Relaxed structures: MoSe2 on WTeSe

In the stack, the two sheets are strained by up to about 3% to share a cell.

The stack (Mo7Se21Te7W7), relaxed in r2SCAN+rVV10:
42
Lattice="8.9014 0 0 -4.4507 7.7088 0 0 0 24.3127" pbc="T T F"
Te 3.815 0.734 6.978
Te 0.636 1.835 6.977
Te 6.358 2.937 6.978
Te 3.179 4.038 6.978
Te 0 5.139 6.977
Te -3.179 6.241 6.977
Te 2.544 7.342 6.977
W -0.001 0 8.858
W 5.723 1.101 8.859
W 2.542 2.202 8.858
W -0.636 3.304 8.858
W 5.087 4.405 8.858
W 1.908 5.505 8.858
W -1.27 6.608 8.858
Se 3.814 0.737 10.495
Se 0.632 1.837 10.492
Se 6.36 2.936 10.496
Se 3.18 4.037 10.495
Se 0.001 5.14 10.497
Se -3.176 6.242 10.486
Se 2.542 7.337 10.492
Se 7.305 0.542 14.014
Se 1.587 1.638 14.014
Se 4.759 2.739 14.009
Se -0.962 3.839 14.009
Se 2.215 4.945 14.011
Se 5.394 6.041 14.02
Se -0.325 7.143 14.011
Mo 0.31 0.171 15.654
Mo 3.49 1.271 15.654
Mo 6.668 2.373 15.654
Mo 0.946 3.474 15.653
Mo 4.123 4.574 15.654
Mo -1.597 5.675 15.654
Mo 1.582 6.778 15.654
Se 7.304 0.537 17.294
Se 1.582 1.639 17.295
Se 4.76 2.739 17.294
Se -0.961 3.841 17.294
Se 2.217 4.942 17.294
Se 5.396 6.043 17.295
Se -0.326 7.144 17.294
